Relaxed crystal structures

V2Cr2C3 (Cmcm), no spin, relaxed in r2SCAN:
{"group": "Cmcm", "cell": {"a": 2.88, "b": 9.352, "c": 9.5}, "sites": [["V", "4c", 0, 0.0361, 0.25], ["V", "4b", 0, 0.5, 0], ["Cr", "8f", 0, 0.2275, 0.6197], ["C", "4c", 0, 0.388, 0.25], ["C", "8f", 0, 0.1384, 0.0671]]}

TiCrAs (P-62m), no spin, relaxed in r2SCAN:
{"group": "P-62m", "cell": {"a": 6.593, "c": 3.32}, "sites": [["Ti", "3f", 0.4017, 0, 0], ["Cr", "3g", 0.7429, 0, 0.5], ["As", "1a", 0, 0, 0], ["As", "2d", "1/3", "2/3", 0.5]]}

VCr2B4 (Immm), no spin, relaxed in r2SCAN:
{"group": "Immm", "cell": {"a": 2.937, "b": 2.937, "c": 12.99}, "sites": [["V", "2a", 0, 0, 0], ["Cr", "4j", 0.5, 0, 0.1872], ["B", "4i", 0, 0, 0.4331], ["B", "4j", 0.5, 0, 0.3604]]}

V2Cr2C3 (C2/m), relaxed in PBEsol:
{"group": "C2/m", "cell": {"a": 9.553, "b": 2.871, "c": 4.976, "beta": 103.62}, "sites": [["V", "4i", 0.3772, 0, 0.1233], ["Cr", "4i", 0.1441, 0, 0.3536], ["C", "2a", 0, 0, 0], ["C", "4i", 0.2442, 0, 0.7466]]}

CrC (Fm-3m), relaxed in PBEsol:
{"group": "Fm-3m", "cell": {"a": 4.037}, "sites": [["Cr", "4a", 0, 0, 0], ["C", "4b", 0.5, 0.5, 0.5]]}

VCrC2 (P4/mmm), relaxed in PBEsol:
{"group": "P4/mmm", "cell": {"a": 2.886, "c": 4.068}, "sites": [["V", "1a", 0, 0, 0], ["Cr", "1d", 0.5, 0.5, 0.5], ["C", "1c", 0.5, 0.5, 0], ["C", "1b", 0, 0, 0.5]]}

VCr (Pm-3m), relaxed in r2SCAN:
{"group": "Pm-3m", "cell": {"a": 2.943}, "sites": [["V", "1a", 0, 0, 0], ["Cr", "1b", 0.5, 0.5, 0.5]]}

VCr (Pm-3m), no spin, relaxed in r2SCAN:
{"group": "Pm-3m", "cell": {"a": 2.896}, "sites": [["V", "1a", 0, 0, 0], ["Cr", "1b", 0.5, 0.5, 0.5]]}

VCr (Pm-3m), relaxed in PBEsol:
{"group": "Pm-3m", "cell": {"a": 2.878}, "sites": [["V", "1a", 0, 0, 0], ["Cr", "1b", 0.5, 0.5, 0.5]]}
